Relaxed structures from a DFT study of an O vacancy near the interface of Al2O3 on Al0.25Ga0.75N(0001)

They can include metastable forms and reference structures, such as a clean host or a free molecule. Learned potentials proposed many of the starting structures, and made any amorphous part.

A periodic cell (Al142Ga112H8N150O157, charge +1, net moment 1 μB), relaxed in HSE06:
569
Lattice="11.037 11.47 0 -11.92 11.47 0 -0.3357 -0.4538 23.5157" pbc="T T T"
N -8.425 12.364 0.022
N 3.051 12.379 0.002
N -6.336 14.66 0.044
N 5.147 14.667 0.037
N 2.543 4.009 0.131
N -0.509 4.807 0.146
N -3.607 5.51 0.097
N 0.809 10.103 0.062
N 2.105 15.465 0.093
N -0.961 16.26 0.131
N -4.065 16.973 0.061
N 0.361 21.569 0.072
N 0.367 1.691 0.219
N 4.722 6.304 0.202
N -4.556 8.603 0.194
N 6.928 8.609 0.175
N 3.955 9.351 0.237
N -0.084 13.157 0.203
N -3.194 13.874 0.159
N 8.312 13.882 0.193
N 4.271 17.774 0.219
N 1.745 7.093 0.285
N -1.426 7.858 0.341
N -7.531 9.338 0.258
N -2.363 10.931 0.334
N 9.117 10.92 0.343
N -5.384 11.641 0.325
N 6.103 11.652 0.321
N 1.297 18.555 0.279
N -1.875 19.311 0.32
Al -6.744 12.938 0.733
Al 4.743 12.937 0.728
Ga -9.728 13.657 0.736
Ga 1.733 13.66 0.731
Ga -4.568 15.199 0.691
Ga 6.942 15.203 0.713
Ga -0.976 3.017 0.787
Ga 1.243 5.266 0.823
Ga -1.885 6.015 0.836
Ga -4.93 6.774 0.792
Al 3.498 7.588 0.843
Ga -8.912 10.634 0.767
Ga 2.57 10.631 0.759
Ga -0.522 11.343 0.813
Ga -1.446 14.474 0.765
Ga -7.589 15.947 0.773
Ga 3.881 15.952 0.774
Ga 0.791 16.729 0.803
Ga -2.344 17.475 0.815
Ga -5.371 18.248 0.772
Ga -0.961 22.817 0.819
Ga 0.367 8.363 0.862
Ga -2.81 9.102 0.908
Ga 8.672 9.093 0.903
Al -5.816 9.845 0.869
Al 5.675 9.849 0.856
Al -3.64 12.195 0.89
Al 7.855 12.195 0.897
Al 3.044 19.058 0.856
Ga -0.086 19.829 0.855
N -0.956 2.978 2.731
N 4.316 4.498 2.73
N -4.956 6.804 2.743
N 6.524 6.805 2.729
N 3.401 7.57 2.729
N 5.661 9.898 2.741
N -8.93 10.674 2.727
N 2.553 10.678 2.713
N -6.752 12.87 2.677
N 4.728 12.874 2.664
N -9.765 13.645 2.71
N 1.71 13.646 2.695
N -1.407 14.442 2.711
N -4.524 15.202 2.687
N 6.957 15.202 2.698
N 3.873 15.964 2.723
N 2.954 19.037 2.739
N 1.246 5.31 2.771
N -1.861 6.021 2.783
N 0.397 8.314 2.799
N -2.756 9.095 2.822
N 8.725 9.091 2.818
N -5.823 9.895 2.753
N -0.531 11.374 2.752
N 10.948 11.376 2.76
N -3.682 12.157 2.766
N 7.801 12.158 2.771
N 0.801 16.775 2.751
N -2.308 17.486 2.765
N -0.05 19.781 2.794
Ga 4.755 6.29 3.349
Ga 3.871 9.372 3.344
Al -5.422 11.658 3.343
Al 6.061 11.657 3.337
Al -8.479 12.405 3.344
Al 3.001 12.408 3.333
Ga -6.283 14.669 3.322
Ga 5.197 14.67 3.325
Ga 2.107 15.451 3.347
Ga 0.369 1.699 3.369
Ga 2.553 3.98 3.354
Ga -0.522 4.755 3.397
Ga -3.645 5.512 3.367
Al 1.687 7.051 3.379
Ga -1.408 7.815 3.391
Ga -4.529 8.586 3.411
Ga 6.952 8.583 3.404
Ga -7.615 9.373 3.355
Ga 0.81 10.122 3.398
Ga -2.318 10.894 3.397
Ga 9.165 10.89 3.399
Ga -0.08 13.17 3.356
Ga 8.297 13.949 3.364
Ga -3.19 13.95 3.356
Ga -0.97 16.22 3.38
Ga -4.09 16.978 3.356
Ga 4.309 17.762 3.354
Al 1.238 18.519 3.377
Ga -1.852 19.279 3.387
Ga 0.365 21.589 3.405
N -5.404 11.649 5.242
N 6.076 11.648 5.236
N 2.961 12.369 5.245
N 0.311 1.72 5.323
N -2.698 2.477 5.319
N 2.541 3.975 5.305
N -3.67 5.547 5.318
N -6.689 6.317 5.308
N 4.792 6.315 5.307
N 1.664 7.036 5.276
N -1.444 7.841 5.338
N -7.644 9.388 5.304
N 3.838 9.387 5.292
N -10.657 10.127 5.35
N 0.824 10.128 5.34
N -2.309 10.839 5.347
N 9.171 10.838 5.349
N -8.52 12.367 5.261
N -0.131 13.192 5.31
N -3.141 13.947 5.313
N -6.279 14.684 5.279
N 5.2 14.687 5.278
N 2.099 15.448 5.293
N -0.994 16.177 5.337
N -4.111 17.014 5.308
N 1.22 18.506 5.274
N -1.886 19.308 5.335
N -0.551 4.708 5.351
N -4.495 8.564 5.359
N 6.986 8.562 5.354
Ga -4.065 3.735 5.918
Ga 4.317 4.506 5.891
Ga -1.874 6.028 5.924
Al -4.954 6.809 5.91
Al 6.527 6.804 5.905
Ga -8.055 7.583 5.919
Ga 3.428 7.582 5.913
Ga 0.348 8.327 5.936
Al -2.748 9.085 5.931
Al 8.733 9.085 5.931
Ga -5.852 9.87 5.917
Ga 5.629 9.868 5.91
Al -8.932 10.632 5.931
Al 2.551 10.631 5.914
Ga 7.841 12.149 5.923
Ga -3.64 12.151 5.922
Ga -6.75 12.899 5.902
Ga 4.732 12.899 5.893
Ga 1.653 13.664 5.938
Al -1.42 14.429 5.941
Ga -4.51 15.204 5.914
Ga 3.873 15.981 5.887
Ga 0.778 16.726 5.949
Ga -2.318 17.496 5.918
Ga -0.097 19.797 5.942
Ga -0.093 -0.081 5.972
Ga 2.092 2.191 5.956
Al -0.976 2.957 5.952
Ga 1.222 5.254 5.957
Ga -0.532 11.388 5.958
N 4.262 4.491 7.832
N -4.956 6.809 7.796
N 6.529 6.799 7.791
N -2.732 9.092 7.826
N 8.75 9.096 7.825
N -8.919 10.606 7.833
N 2.567 10.602 7.81
N 4.714 12.913 7.84
N 3.818 15.971 7.824
N -0.065 -0.051 7.931
N 2.047 2.224 7.935
N -0.986 2.902 7.861
N -4.045 3.701 7.869
N 1.244 5.222 7.933
N -1.862 6.011 7.864
N -8.053 7.622 7.873
N 3.426 7.617 7.865
N 0.346 8.311 7.885
N -5.901 9.875 7.865
N 5.58 9.869 7.858
N -0.5 11.414 7.915
N -3.643 12.172 7.879
N 7.836 12.171 7.88
N -6.769 12.912 7.854
N 1.613 13.697 7.911
N -1.427 14.374 7.851
N -4.49 15.167 7.865
N 0.804 16.698 7.923
N -2.306 17.481 7.859
N -0.097 19.784 7.891
Ga -6.728 6.299 8.417
Ga 4.753 6.294 8.408
Ga -4.526 8.618 8.438
Ga 6.96 8.609 8.427
Al -3.179 13.915 8.449
Ga -6.3 14.701 8.436
Ga 5.174 14.707 8.418
Al -2.734 2.443 8.456
Al 2.564 3.966 8.482
Ga -0.581 4.711 8.509
Ga -3.642 5.53 8.455
Ga 1.675 7.047 8.509
Ga -1.423 7.791 8.503
Al -7.63 9.377 8.475
Al 3.849 9.371 8.462
Ga -10.677 10.093 8.543
Ga 0.815 10.089 8.523
Ga -2.291 10.88 8.483
Ga 9.186 10.883 8.503
Ga -5.428 11.661 8.501
Ga 6.053 11.658 8.492
Ga -8.533 12.389 8.516
Ga 2.949 12.385 8.49
Al -0.114 13.158 8.525
Al 2.123 15.44 8.47
Ga -1.017 16.189 8.496
Ga -4.082 16.988 8.46
Ga 1.233 18.522 8.514
Ga -1.866 19.261 8.506
Al 0.316 1.69 8.56
N -2.716 2.459 10.337
N -6.719 6.277 10.34
N 4.762 6.269 10.326
N -3.155 13.932 10.331
N 5.143 14.745 10.346
N 2.639 3.973 10.394
N -3.673 5.548 10.4
N -4.551 8.697 10.376
N 6.938 8.676 10.359
N -7.634 9.411 10.376
N 3.84 9.399 10.36
N -2.272 10.869 10.427
N 9.199 10.877 10.449
N -6.326 14.731 10.373
N 2.195 15.446 10.381
N -4.11 16.994 10.408
N 0.277 1.685 10.522
N -0.62 4.688 10.483
N 1.684 7.016 10.487
N -1.42 7.753 10.455
N -10.639 10.042 10.51
N 0.86 10.034 10.487
N -5.469 11.674 10.464
N 6.003 11.661 10.453
N 2.919 12.348 10.451
N -8.565 12.358 10.488
N -0.142 13.147 10.475
N -1.051 16.165 10.465
N 1.247 18.493 10.493
N -1.864 19.224 10.453
Ga -4.087 3.72 10.86
Ga 1.218 5.187 10.892
Ga 6.5 6.848 10.944
Ga -4.526 15.178 10.907
Ga 0.781 16.663 10.891
Al 4.373 4.553 10.975
Ga -4.982 6.865 10.956
Ga -7.989 7.595 10.984
Ga 3.489 7.581 10.972
Ga -2.74 9.097 10.99
Ga 8.738 9.099 10.996
Al -5.894 9.908 10.991
Al 5.591 9.881 10.955
Ga -3.642 12.149 11.041
Ga -6.808 12.979 11.032
Ga 4.672 12.982 10.991
Ga 1.649 13.687 11.041
Al -1.473 14.397 11.012
Al 3.92 16.026 10.977
Ga 2.067 2.225 11.071
Al -1.059 2.932 11.083
Ga 0.336 8.249 11.139
Al -8.938 10.598 11.118
Al 2.557 10.603 11.112
Ga -0.505 11.278 11.121
Ga 7.82 12.151 11.061
Ga -1.95 6 11.164
Ga -11.998 11.279 11.188
Ga -2.387 17.474 11.167
Ga -0.111 19.723 11.154
H -3.58 12.152 12.577
H 7.828 12.164 12.599
O 1.121 4.963 12.722
O -4.871 7.343 12.728
O 6.598 7.282 12.718
O 5.341 9.797 12.683
O -6.153 9.907 12.736
O -4.598 14.832 12.744
O 6.846 14.893 12.674
O -7.197 16.208 12.738
O 0.689 16.432 12.726
O 3.854 7.425 12.777
O -7.592 7.484 12.794
O -2.41 8.928 12.815
O 4.222 13.563 12.754
O -1.526 14.444 12.838
O 4.238 16.244 12.755
O -2.872 20.419 12.821
O -1.156 3.021 12.925
O -0.234 10.662 12.909
O -8.902 10.781 12.919
O 2.614 10.836 12.928
O -7.194 13.482 12.859
O 1.855 2.416 12.996
O -2.48 6.079 13.021
O 1.444 13.845 12.96
O -2.906 17.572 13.008
O -0.708 22.18 12.994
O 0.213 7.846 13.069
O -0.212 19.338 13.051
Al 5.198 14.868 13.541
Al -3.774 19.097 13.548
Al -3.321 7.63 13.569
Al -6.242 14.854 13.619
Al 0.093 14.946 13.599
Al 0.481 3.529 13.675
Al 5.317 8.22 13.675
Al -6.144 8.295 13.693
Al -3.165 14.338 13.721
Al -2.884 2.915 13.798
Al 3.971 5.985 13.805
Al 0.824 6.338 13.785
Al -7.328 10.721 13.841
Al 4.238 10.663 13.791
Al 3.547 17.516 13.817
Al 0.389 17.829 13.779
Al -0.901 9.215 13.884
Al -8.612 13.632 13.991
Al 2.909 13.578 13.973
Al -1.382 20.657 13.958
Al 1.067 11.178 14.121
Al -10.363 11.146 14.186
O -0.37 5.293 14.619
O 5.079 11.897 14.599
O -3.302 12.762 14.576
O 8.225 12.786 14.619
O 2.385 6.134 14.655
O 6.946 8.521 14.735
O -0.807 16.897 14.651
O 1.964 17.639 14.664
Al -2.09 5.674 14.785
O -4.536 8.579 14.766
O 4.253 9.261 14.843
O -6.396 11.857 14.834
O -0.177 12.31 14.846
O -7.796 15.019 14.843
Al -2.582 17.183 14.799
O -6.312 6.725 14.92
O 5.092 6.721 14.917
O -7.244 9.285 14.874
O 6.175 14.339 14.901
O 3.636 14.941 14.895
O 0.419 0.803 15.04
O -1.977 7.524 15.011
O -8.838 12.164 15.009
O -2.892 15.423 15.04
O -2.347 19.092 14.987
O -2.767 4.074 15.123
O 0.713 9.698 15.116
O -2.027 10.165 15.066
O 9.419 10.218 15.123
O 2.412 12.236 15.056
O -5.262 14.402 15.096
O 0.281 21.124 15.138
Al -1.868 11.897 15.197
Al 9.699 11.944 15.229
Al 6.502 12.5 15.314
O 0.363 14.807 15.337
O 0.834 3.333 15.413
Al -4.91 12.58 15.432
O -4.39 17.321 15.543
Al 7.942 9.543 15.822
Al -3.489 9.557 15.834
Al 6.49 7.225 16.001
Al -4.999 7.289 16.067
Al -4.41 15.609 16.182
Al -0.555 16.185 16.32
Al -0.092 4.712 16.366
Al 2.35 6.344 16.421
O -4.168 11.05 16.405
O 7.086 10.955 16.368
Al -7.425 12.225 16.364
Al 0.024 13.339 16.368
Al 1.908 17.791 16.436
Al -4.111 3.482 16.452
Al 3.999 9.055 16.526
Al 0.56 1.898 16.552
Al -7.495 9.041 16.565
Al -7.556 15.34 16.585
Al 3.884 15.261 16.616
O 2.492 8.101 16.683
Al 0.951 9.079 16.742
O -1.655 12.73 16.718
O 2.043 19.551 16.732
O -1.171 1.286 16.769
O -1.791 5.674 16.794
Al 2.836 12.171 16.786
O -2.169 17.167 16.821
Al 0.529 20.584 16.783
O 0.725 6.143 16.872
Al -1.881 7.454 16.922
Al -2.31 18.952 16.896
O -3.515 8.213 17.003
O -5.771 12.803 17.044
O 6.392 13.254 16.96
O 0.337 17.503 16.976
O -3.962 19.651 16.976
O -8.092 13.748 17.141
O -6.211 7.985 17.242
O 5.28 7.976 17.203
O 5.496 15.808 17.248
O -5.977 15.893 17.242
O 3.27 5.119 17.296
O -0.708 8.761 17.273
O -7.544 10.666 17.309
O 3.771 10.695 17.283
O 2.853 16.566 17.311
O -1.121 20.221 17.307
O 3.439 13.726 17.412
O 1.142 12.33 17.457
O -0.568 14.794 17.523
O -0.175 3.388 17.583
O -3.389 15.157 17.657
O -2.91 3.643 17.801
Al -4.733 11.78 17.935
Al 6.815 11.861 17.867
Al -2.264 13.835 17.937
Al -1.797 2.32 18.032
O -10.393 12.757 17.968
O 1.53 9.725 18.359
O -9.906 9.789 18.367
Al -2.836 16.717 18.541
Al -2.383 5.225 18.556
O 8.147 12.495 18.739
O -3.4 12.588 18.669
O -1.752 7.108 18.847
Al -8.629 13.71 18.823
Al 5.064 7.607 18.926
O -2.207 18.587 18.868
Al -6.42 7.605 18.965
Al -1.206 9.187 18.96
O 5.872 10.821 19
Al 1.067 11.317 19.034
Al -1.657 20.635 18.989
O -5.566 10.72 19.081
O -0.634 10.912 19.143
Al -10.385 11.375 19.098
Al -6.024 16.028 19.06
Al 5.518 16.085 19.061
O 2.124 3.585 19.225
Al 2.943 5.219 19.248
O -2.786 10.019 19.241
Al -7.389 10.579 19.223
Al 4.066 10.575 19.191
Al 3.119 13.806 19.218
O 1.723 14.993 19.241
Al 2.485 16.708 19.224
O -1.048 22.342 19.192
O -6.805 5.92 19.293
O 4.662 5.941 19.298
O -7.745 8.741 19.288
O 3.733 8.747 19.256
O 8.694 9.994 19.282
Al -0.147 14.865 19.329
Al 0.305 3.375 19.366
O 1.686 6.554 19.359
O 2.871 12 19.362
O -1.247 13.475 19.437
O -1.256 16.308 19.427
O 1.258 18.028 19.39
O -0.826 2.02 19.535
O -0.812 4.849 19.486
Al 1.935 8.345 19.532
O -8.515 12.003 19.479
O -7.125 14.676 19.538
Al 1.495 19.839 19.543
O -3.913 5.159 19.601
Al -2.06 11.848 19.575
Al 9.48 11.819 19.649
O -4.379 16.592 19.567
Al -0.188 6.566 19.697
Al -4.371 9.618 19.734
Al 7.067 9.708 19.717
O 4.578 14.689 19.673
Al -0.628 18.033 19.673
O -4.988 8.028 19.818
O 6.461 8.108 19.795
O 0.1 8.415 19.965
O -0.326 19.872 19.964
O -10.33 11.127 21.023
O 1.13 11.117 20.988
O 3.951 10.561 21.145
O 0.567 3.565 21.238
O 3.061 5.047 21.174
O -7.491 10.539 21.196
O -5.205 13.476 21.225
O 0.108 15.035 21.203
O 2.649 16.49 21.154
O 2.044 8.595 21.341
O -2.614 12.011 21.295
O 6.345 13.441 21.3
O 2.961 13.654 21.276
O -9.438 8.595 21.359
O 8.921 11.996 21.36
O -8.506 13.679 21.436
Al -6.69 14.333 21.428
O -6.12 16.161 21.416
O -1.138 17.728 21.435
O -2.514 3.78 21.5
O -5.633 4.735 21.502
O -0.673 6.291 21.464
O -4.25 9.693 21.504
O 7.191 9.741 21.498
Al 4.932 14.378 21.546
O -2.976 15.234 21.466
Al -4.326 16.528 21.509
Al -3.845 5.079 21.554
O -3.452 6.873 21.624
O -6.66 7.568 21.601
O 4.82 7.575 21.591
O -1.455 9.211 21.638
Al 0.464 9.514 21.629
Al 2.698 11.825 21.581
Al -8.736 11.853 21.557
O -3.922 18.336 21.588
O -1.902 20.658 21.637
Al 0.029 20.996 21.64
Al 6.618 8.032 21.735
Al 1.801 15.038 21.732
Al 2.258 3.567 21.766
Al -0.864 4.479 21.757
Al -4.856 8.008 21.769
Al -3.594 13.512 21.784
Al 7.963 13.51 21.82
Al -1.332 15.931 21.751
Al 4.479 5.826 21.852
Al -7.814 8.934 21.908
Al 3.668 8.936 21.885
Al 4.039 17.298 21.874
Al -1.842 7.475 22.034
Al -2.735 10.406 22.033
Al 8.739 10.381 22.042
Al -2.301 18.922 22.007
H 0.015 1.215 22.716
H -0.436 12.68 22.7
H 1.374 6.656 22.782
H -5.693 11.166 22.817
H 5.82 11.184 22.814
H 0.934 18.136 22.776
